Relaxed structures from a DFT study of the gas-phase abstraction PtF6 + SiH3 → PtF5 + SiH3F

They can include metastable forms and fragments. Learned potentials proposed many of the starting structures.

The products' complex (6 F, 3 H, 1 Pt and 1 Si atoms, doublet), relaxed in ωB97X-D3(BJ):
11
pbc="F F F"
Pt -0.042 -1.341 -0.011
F 1.779 -1.259 -0.394
F -0.194 -2.961 -0.904
F 0.304 -2.247 1.571
F -0.378 -0.342 -1.565
F -1.866 -1.336 0.356
F 0.123 0.517 0.945
Si 0.072 1.991 0.114
H 0.332 2.947 1.207
H 1.155 1.933 -0.879
H -1.286 2.098 -0.439

The products' complex (6 F, 3 H, 1 Pt and 1 Si atoms, doublet), relaxed in ωB97X-D3(BJ):
11
pbc="F F F"
Pt -1.05 -0.722 0.419
F 0.81 0.205 0.692
F -1.873 0.893 0.847
F -1.112 -1.256 2.195
F -2.697 -1.525 0.123
F -0.907 -0.139 -1.36
F -0.166 -2.29 -0.053
Si 1.602 1.064 -0.533
H 2.804 1.538 0.178
H 1.9 0.084 -1.587
H 0.689 2.149 -0.92
